Relaxed structures: P63/mmc Er(10-11) on Ibam Ba2ZnAs2(010)

4 cells of Er(10-11) on 2 of Ba2ZnAs2(010), with [1-210] along [100]; the film is strained by +3.5% and −3.6% in the plane and +0.0% along its normal. The learned potential PET-MAD placed the film on the substrate, for up to three pairs of terminations. DFT then relaxed up to 6 Å on each side of the interface, with the rest of the substrate held and the rest of the film rigid, and the same atoms of each slab alone.

The strained slab of P63/mmc Er(10-11) alone (Er40), relaxed in r2SCAN+rVV10:
40
Lattice="0 6.8807 0 -13.0859 0 0 0 0 25.6" pbc="T T F"
Er -5.228 1.247 7.374
Er -11.77 2.968 7.371
Er -5.227 4.687 7.371
Er -11.772 6.408 7.374
Er -1.625 1.246 7.721
Er -8.167 2.967 7.724
Er -1.624 4.687 7.723
Er -8.167 6.407 7.722
Er -10.145 1.247 9.888
Er -3.601 2.967 9.887
Er -10.145 4.688 9.888
Er -3.603 6.408 9.888
Er -6.666 1.246 10.348
Er -0.121 2.966 10.346
Er -6.664 4.686 10.346
Er -0.124 6.407 10.348
Er -2.048 1.248 12.594
Er -8.591 2.968 12.594
Er -2.048 4.688 12.594
Er -8.591 6.409 12.594
Er -11.615 1.243 13.015
Er -5.072 2.963 13.015
Er -11.615 4.684 13.015
Er -5.072 6.404 13.015
Er -7.018 1.246 15.423
Er -0.475 2.966 15.423
Er -7.018 4.686 15.423
Er -0.475 6.406 15.423
Er -3.52 1.243 15.861
Er -10.063 2.963 15.861
Er -3.52 4.683 15.861
Er -10.063 6.403 15.861
Er -12.025 1.244 18.109
Er -5.482 2.964 18.109
Er -12.025 4.684 18.109
Er -5.482 6.405 18.109
Er -8.541 1.242 18.491
Er -1.998 2.962 18.491
Er -8.541 4.682 18.491
Er -1.998 6.402 18.491
